Relaxed structures from a DFT study of SiCl4 adsorbed on fluorinated monoclinic ZrO2(001), with 7.5 bridging F per nm²

They can include metastable forms and reference structures, such as a clean host or a free molecule. Learned potentials proposed many of the starting structures, and made any amorphous part.

A slab (Cl4F16O56SiZr32), relaxed in r2SCAN+rVV10 with the first 28 atoms held:
109
Lattice="10.2553 0 0 0 10.4642 0 0 0 31" pbc="T T F"
F 4.083 1.177 5
F 9.21 1.177 5.001
F 4.082 6.41 5.001
F 9.21 6.41 5
O 4.286 3.775 5.25
O 9.414 3.775 5.249
O 4.287 9.007 5.25
O 9.413 9.007 5.25
F 1.43 0.992 5.605
F 6.557 0.99 5.606
F 1.429 6.222 5.605
F 6.558 6.223 5.606
Zr 3.063 4.962 6.159
Zr 8.192 4.962 6.159
Zr 3.063 10.194 6.159
Zr 8.191 10.194 6.16
Zr 0.015 2.413 6.381
Zr 5.142 2.413 6.381
Zr 0.015 7.645 6.381
Zr 5.143 7.645 6.382
O 1.687 3.578 6.772
O 6.816 3.578 6.772
O 1.687 8.81 6.772
O 6.815 8.811 6.773
O 3.662 1.249 7.48
O 8.789 1.249 7.48
O 3.662 6.481 7.479
O 8.79 6.48 7.48
O 4.07 3.92 7.798
O 9.201 3.919 7.795
O 4.07 9.151 7.796
O 9.199 9.152 7.796
O 0.892 1.599 8.277
O 6.019 1.601 8.28
O 0.893 6.83 8.278
O 6.018 6.835 8.281
Zr 2.491 2.802 8.705
Zr 7.621 2.801 8.703
Zr 2.493 8.033 8.704
Zr 7.621 8.033 8.703
Zr 4.765 0.228 9.134
Zr 9.892 0.23 9.133
Zr 4.765 5.461 9.135
Zr 9.897 5.46 9.135
O 1.289 4.243 9.501
O 6.419 4.251 9.487
O 1.285 9.475 9.496
O 6.412 9.473 9.497
O 3.197 1.335 10.088
O 8.324 1.334 10.087
O 3.197 6.566 10.088
O 8.326 6.566 10.088
O 3.655 3.885 10.395
O 8.786 3.883 10.388
O 3.652 9.115 10.39
O 8.779 9.117 10.389
O 0.437 0.977 10.983
O 5.555 0.963 10.99
O 0.435 6.204 10.989
O 5.557 6.197 10.996
Zr 7.217 4.985 11.341
Zr 2.089 10.223 11.342
Zr 7.214 10.219 11.344
Zr 2.095 4.994 11.353
Zr 4.355 2.423 11.774
Zr 9.489 2.425 11.774
Zr 4.354 7.654 11.779
Zr 9.476 7.652 11.772
O 0.852 3.605 12.191
O 5.995 3.571 12.156
O 0.833 8.846 12.182
O 5.97 8.836 12.192
O 2.769 1.308 12.695
O 7.905 1.299 12.69
O 2.77 6.542 12.696
O 7.886 6.531 12.693
O 3.211 3.987 13.004
O 8.337 3.973 12.986
O 3.196 9.213 12.984
O 8.327 9.202 12.99
O 0.02 1.668 13.722
O 5.145 1.662 13.722
O 5.121 6.923 13.738
O 10.253 6.908 13.709
Zr 1.715 2.8 14.091
Zr 6.844 2.785 14.074
Zr 1.692 8.04 14.078
Zr 6.832 8.029 14.094
Zr 3.778 0.265 14.328
Zr 8.91 0.264 14.326
Zr 8.904 5.499 14.325
Zr 3.765 5.518 14.366
F 5.472 4.275 14.737
F 0.319 4.262 14.84
F 0.316 9.495 14.853
F 5.445 9.497 14.85
O 7.686 1.439 15.247
O 2.462 6.663 15.236
O 7.68 6.676 15.25
O 2.551 1.44 15.251
F 2.794 4.02 15.491
F 7.907 4.027 15.469
F 2.796 9.25 15.47
F 7.911 9.262 15.475
Cl 4.786 6.176 17.158
Cl 5.445 2.912 17.539
Si 5.717 4.756 18.314
Cl 7.67 5.202 18.479
Cl 4.843 4.839 20.133

A slab (Cl4F16O56SiZr32), relaxed in r2SCAN+rVV10 with the first 28 atoms held:
109
Lattice="10.2553 0 0 0 10.4642 0 0 0 31" pbc="T T F"
F 4.083 1.177 5
F 9.21 1.177 5.001
F 4.082 6.41 5.001
F 9.21 6.41 5
O 4.286 3.775 5.25
O 9.414 3.775 5.249
O 4.287 9.007 5.25
O 9.413 9.007 5.25
F 1.43 0.992 5.605
F 6.557 0.99 5.606
F 1.429 6.222 5.605
F 6.558 6.223 5.606
Zr 3.063 4.962 6.159
Zr 8.192 4.962 6.159
Zr 3.063 10.194 6.159
Zr 8.191 10.194 6.16
Zr 0.015 2.413 6.381
Zr 5.142 2.413 6.381
Zr 0.015 7.645 6.381
Zr 5.143 7.645 6.382
O 1.687 3.578 6.772
O 6.816 3.578 6.772
O 1.687 8.81 6.772
O 6.815 8.811 6.773
O 3.662 1.249 7.48
O 8.789 1.249 7.48
O 3.662 6.481 7.479
O 8.79 6.48 7.48
O 4.073 3.919 7.795
O 9.199 3.92 7.797
O 4.071 9.152 7.796
O 9.198 9.151 7.797
O 0.891 1.601 8.281
O 6.019 1.599 8.278
O 0.889 6.836 8.283
O 6.02 6.831 8.279
Zr 2.493 2.802 8.703
Zr 7.62 2.801 8.704
Zr 2.494 8.032 8.703
Zr 7.62 8.032 8.705
Zr 4.765 0.229 9.133
Zr 9.893 0.227 9.133
Zr 4.768 5.46 9.135
Zr 9.893 5.461 9.135
O 6.417 4.244 9.499
O 1.294 4.255 9.485
O 1.286 9.473 9.496
O 6.414 9.474 9.497
O 3.196 1.333 10.087
O 8.324 1.334 10.088
O 3.197 6.565 10.089
O 8.324 6.566 10.089
O 3.658 3.883 10.387
O 8.784 3.884 10.392
O 3.652 9.115 10.389
O 8.78 9.114 10.392
O 0.426 0.958 10.989
O 5.563 0.974 10.984
O 0.426 6.193 11.002
O 5.562 6.203 10.99
Zr 2.089 4.984 11.342
Zr 2.087 10.218 11.342
Zr 7.216 10.222 11.344
Zr 7.223 4.993 11.35
Zr 4.359 2.424 11.771
Zr 9.483 2.421 11.772
Zr 4.349 7.651 11.775
Zr 9.48 7.656 11.78
O 0.874 3.56 12.145
O 5.978 3.602 12.184
O 0.845 8.832 12.19
O 5.962 8.842 12.185
O 2.776 1.296 12.689
O 7.895 1.307 12.695
O 2.757 6.53 12.696
O 7.896 6.543 12.697
O 3.209 3.972 12.988
O 8.336 3.988 12.997
O 3.2 9.201 12.989
O 8.325 9.214 12.988
O 0.015 1.661 13.719
O 5.145 1.668 13.717
O 5.123 6.907 13.715
O 10.245 6.93 13.748
Zr 1.717 2.781 14.073
Zr 6.838 2.797 14.081
Zr 1.705 8.032 14.093
Zr 6.821 8.035 14.083
Zr 3.786 0.261 14.324
Zr 8.902 0.267 14.334
Zr 3.771 5.498 14.331
Zr 8.893 5.519 14.36
F 0.351 4.278 14.702
F 5.453 4.264 14.838
F 0.32 9.503 14.85
F 5.447 9.494 14.854
O 2.564 1.435 15.246
O 7.659 1.434 15.248
O 7.593 6.657 15.241
O 2.543 6.675 15.252
F 2.781 4.023 15.474
F 7.94 4.007 15.482
F 7.925 9.246 15.473
F 2.787 9.26 15.474
Cl 9.985 5.788 17.243
Cl 0.208 2.47 17.305
Si 9.664 4.052 18.286
Cl 7.698 3.785 18.605
Cl 0.367 4.262 20.05

A slab (Cl4F16O56SiZr32), relaxed in r2SCAN+rVV10 with the first 28 atoms held:
109
Lattice="10.2553 0 0 0 10.4642 0 0 0 31" pbc="T T F"
F 4.083 1.177 5
F 9.21 1.177 5.001
F 4.082 6.41 5.001
F 9.21 6.41 5
O 4.286 3.775 5.25
O 9.414 3.775 5.249
O 4.287 9.007 5.25
O 9.413 9.007 5.25
F 1.43 0.992 5.605
F 6.557 0.99 5.606
F 1.429 6.222 5.605
F 6.558 6.223 5.606
Zr 3.063 4.962 6.159
Zr 8.192 4.962 6.159
Zr 3.063 10.194 6.159
Zr 8.191 10.194 6.16
Zr 0.015 2.413 6.381
Zr 5.142 2.413 6.381
Zr 0.015 7.645 6.381
Zr 5.143 7.645 6.382
O 1.687 3.578 6.772
O 6.816 3.578 6.772
O 1.687 8.81 6.772
O 6.815 8.811 6.773
O 3.662 1.249 7.48
O 8.789 1.249 7.48
O 3.662 6.481 7.479
O 8.79 6.48 7.48
O 4.071 3.919 7.796
O 9.199 3.918 7.796
O 4.072 9.152 7.796
O 9.199 9.152 7.797
O 0.889 1.602 8.282
O 6.02 1.599 8.279
O 0.891 6.832 8.281
O 6.02 6.831 8.278
Zr 2.494 2.799 8.703
Zr 7.62 2.8 8.704
Zr 2.493 8.033 8.703
Zr 7.62 8.033 8.704
Zr 4.768 0.228 9.135
Zr 9.893 0.228 9.135
Zr 4.765 5.46 9.133
Zr 9.893 5.459 9.133
O 1.285 4.239 9.496
O 6.413 4.241 9.497
O 1.292 9.485 9.486
O 6.416 9.475 9.499
O 3.197 1.332 10.09
O 8.324 1.333 10.089
O 3.196 6.564 10.086
O 8.324 6.565 10.087
O 3.652 3.881 10.389
O 8.779 3.881 10.392
O 3.656 9.114 10.388
O 8.783 9.115 10.391
O 0.426 0.96 11.002
O 5.562 0.97 10.991
O 0.427 6.189 10.99
O 5.563 6.204 10.985
Zr 2.087 4.984 11.343
Zr 7.215 4.988 11.345
Zr 2.088 10.215 11.343
Zr 7.222 10.223 11.349
Zr 4.349 2.417 11.776
Zr 9.48 2.423 11.78
Zr 4.356 7.654 11.77
Zr 9.484 7.651 11.772
O 0.871 8.793 12.149
O 0.844 3.599 12.19
O 5.963 3.609 12.187
O 5.976 8.833 12.183
O 2.759 1.296 12.697
O 7.896 1.309 12.698
O 2.774 6.527 12.689
O 7.896 6.538 12.694
O 3.2 3.967 12.989
O 8.324 3.98 12.989
O 3.208 9.202 12.989
O 8.335 9.218 12.994
O 5.125 1.672 13.718
O 10.245 1.696 13.748
O 0.013 6.894 13.719
O 5.143 6.897 13.715
Zr 1.704 2.797 14.095
Zr 6.823 2.8 14.085
Zr 1.716 8.012 14.077
Zr 6.836 8.026 14.078
Zr 3.771 0.263 14.333
Zr 3.786 5.491 14.324
Zr 8.901 5.498 14.336
Zr 8.894 0.282 14.356
F 0.354 9.516 14.711
F 0.323 4.272 14.849
F 5.453 9.493 14.837
F 5.446 4.259 14.854
O 7.605 1.425 15.244
O 2.566 6.665 15.246
O 7.652 6.661 15.245
O 2.54 1.439 15.253
F 2.787 4.025 15.474
F 7.924 4.013 15.475
F 7.935 9.233 15.477
F 2.78 9.253 15.476
Cl 9.902 0.447 17.337
Cl 0.208 7.609 17.25
Si 9.6 9.123 18.29
Cl 7.638 8.784 18.562
Cl 0.264 9.257 20.084

A slab (Cl4F16O56SiZr32), relaxed in r2SCAN+rVV10 with the first 28 atoms held:
109
Lattice="10.2553 0 0 0 10.4642 0 0 0 31" pbc="T T F"
F 4.083 1.177 5
F 9.21 1.177 5.001
F 4.082 6.41 5.001
F 9.21 6.41 5
O 4.286 3.775 5.25
O 9.414 3.775 5.249
O 4.287 9.007 5.25
O 9.413 9.007 5.25
F 1.43 0.992 5.605
F 6.557 0.99 5.606
F 1.429 6.222 5.605
F 6.558 6.223 5.606
Zr 3.063 4.962 6.159
Zr 8.192 4.962 6.159
Zr 3.063 10.194 6.159
Zr 8.191 10.194 6.16
Zr 0.015 2.413 6.381
Zr 5.142 2.413 6.381
Zr 0.015 7.645 6.381
Zr 5.143 7.645 6.382
O 1.687 3.578 6.772
O 6.816 3.578 6.772
O 1.687 8.81 6.772
O 6.815 8.811 6.773
O 3.662 1.249 7.48
O 8.789 1.249 7.48
O 3.662 6.481 7.479
O 8.79 6.48 7.48
O 4.07 3.92 7.798
O 9.201 3.919 7.796
O 4.071 9.151 7.795
O 9.199 9.151 7.796
O 0.892 1.599 8.277
O 6.02 1.599 8.278
O 0.893 6.83 8.278
O 6.018 6.833 8.28
Zr 2.491 2.802 8.705
Zr 7.621 2.801 8.702
Zr 2.493 8.032 8.704
Zr 7.621 8.032 8.703
Zr 4.765 0.228 9.133
Zr 9.892 0.229 9.133
Zr 4.765 5.461 9.135
Zr 9.898 5.459 9.136
O 1.289 4.243 9.503
O 6.417 4.248 9.49
O 1.285 9.474 9.495
O 6.411 9.471 9.498
O 3.197 1.334 10.087
O 8.324 1.333 10.087
O 3.196 6.565 10.091
O 8.327 6.566 10.088
O 3.655 3.885 10.396
O 8.785 3.883 10.389
O 3.653 9.113 10.388
O 8.778 9.116 10.389
O 0.437 0.975 10.983
O 5.558 0.967 10.985
O 0.435 6.203 10.991
O 5.56 6.2 10.992
Zr 7.217 4.986 11.341
Zr 2.09 10.222 11.34
Zr 7.212 10.218 11.344
Zr 2.096 4.994 11.357
Zr 4.356 2.424 11.774
Zr 9.489 2.423 11.773
Zr 4.352 7.651 11.78
Zr 9.475 7.651 11.773
O 0.852 3.603 12.19
O 5.989 3.582 12.164
O 0.833 8.844 12.182
O 5.966 8.837 12.194
O 2.768 1.308 12.691
O 7.905 1.298 12.689
O 2.769 6.542 12.704
O 7.886 6.53 12.694
O 3.211 3.99 13.007
O 8.337 3.972 12.986
O 3.197 9.211 12.98
O 8.324 9.201 12.99
O 0.018 1.666 13.722
O 5.151 1.651 13.709
O 5.128 6.906 13.734
O 10.252 6.905 13.71
Zr 1.714 2.799 14.087
Zr 6.843 2.787 14.074
Zr 1.69 8.037 14.075
Zr 6.829 8.03 14.094
Zr 3.779 0.266 14.322
Zr 8.906 0.265 14.327
Zr 8.902 5.498 14.328
Zr 3.768 5.518 14.381
F 5.445 4.224 14.774
F 0.315 4.26 14.843
F 0.306 9.488 14.851
F 5.433 9.485 14.852
O 2.554 1.441 15.247
O 7.683 1.442 15.247
O 2.463 6.667 15.248
O 7.676 6.676 15.25
F 2.783 4.017 15.488
F 7.9 4.032 15.47
F 2.777 9.26 15.455
F 7.902 9.265 15.474
Cl 4.988 6.012 17.093
Cl 1.939 5.242 18.264
Cl 3.037 8.366 18.399
Si 3.545 6.426 18.507
Cl 4.413 6.037 20.29

A slab (Cl4F16O56SiZr32), relaxed in r2SCAN+rVV10 with the first 28 atoms held:
109
Lattice="10.2553 0 0 0 10.4642 0 0 0 31" pbc="T T F"
F 4.083 1.177 5
F 9.21 1.177 5.001
F 4.082 6.41 5.001
F 9.21 6.41 5
O 4.286 3.775 5.25
O 9.414 3.775 5.249
O 4.287 9.007 5.25
O 9.413 9.007 5.25
F 1.43 0.992 5.605
F 6.557 0.99 5.606
F 1.429 6.222 5.605
F 6.558 6.223 5.606
Zr 3.063 4.962 6.159
Zr 8.192 4.962 6.159
Zr 3.063 10.194 6.159
Zr 8.191 10.194 6.16
Zr 0.015 2.413 6.381
Zr 5.142 2.413 6.381
Zr 0.015 7.645 6.381
Zr 5.143 7.645 6.382
O 1.687 3.578 6.772
O 6.816 3.578 6.772
O 1.687 8.81 6.772
O 6.815 8.811 6.773
O 3.662 1.249 7.48
O 8.789 1.249 7.48
O 3.662 6.481 7.479
O 8.79 6.48 7.48
O 4.072 3.919 7.79
O 9.2 3.916 7.786
O 4.077 9.151 7.796
O 9.196 9.152 7.801
O 0.885 1.604 8.284
O 6.026 1.594 8.279
O 0.893 6.836 8.277
O 6.019 6.832 8.276
Zr 2.493 2.798 8.694
Zr 7.625 2.801 8.702
Zr 2.494 8.036 8.703
Zr 7.614 8.04 8.707
Zr 4.785 0.221 9.141
Zr 9.895 0.226 9.144
Zr 4.755 5.463 9.128
Zr 9.894 5.459 9.124
O 1.286 4.245 9.481
O 6.401 4.233 9.492
O 1.297 9.491 9.477
O 6.427 9.477 9.521
O 3.205 1.33 10.082
O 8.311 1.332 10.135
O 3.192 6.565 10.085
O 8.318 6.566 10.081
O 3.64 3.882 10.374
O 8.775 3.877 10.357
O 3.665 9.113 10.389
O 8.787 9.121 10.402
O 0.426 0.951 10.994
O 5.571 0.971 11.002
O 0.417 6.187 10.98
O 5.564 6.21 10.967
Zr 2.071 4.982 11.334
Zr 7.229 5.013 11.3
Zr 2.098 10.211 11.347
Zr 7.239 10.224 11.398
Zr 4.303 2.397 11.748
Zr 9.461 2.399 11.783
Zr 4.364 7.653 11.773
Zr 9.492 7.67 11.777
O 0.909 8.765 12.13
O 0.812 3.593 12.164
O 5.926 3.64 12.19
O 6.013 8.805 12.178
O 2.748 1.292 12.672
O 2.784 6.521 12.681
O 7.904 6.545 12.676
O 7.838 1.328 12.844
O 8.301 3.992 12.912
O 3.171 3.959 12.969
O 3.237 9.206 12.996
O 8.384 9.237 13.02
O 5.087 1.685 13.663
O 10.209 1.665 13.668
O 0.029 6.862 13.702
O 5.15 6.876 13.705
Zr 6.75 2.833 13.941
Zr 1.668 2.783 14.08
Zr 1.75 7.98 14.056
Zr 6.864 8.001 14.062
Zr 3.783 5.467 14.314
Zr 8.916 5.474 14.295
Zr 3.769 0.264 14.382
Zr 8.989 0.286 14.544
F 0.34 9.421 14.661
F 0.312 4.25 14.837
F 5.458 4.26 14.847
F 5.478 9.459 14.793
O 2.407 1.369 15.181
O 2.554 6.62 15.239
O 7.663 6.59 15.226
F 7.953 3.854 15.339
F 2.81 3.966 15.448
O 7.263 1.304 15.455
F 2.787 9.208 15.466
F 7.941 9.172 15.467
Cl 9.921 0.967 16.688
Cl 4.699 1.364 16.855
Si 6.776 1.248 17.014
Cl 7.28 2.866 18.101
Cl 7.094 10.043 18.087
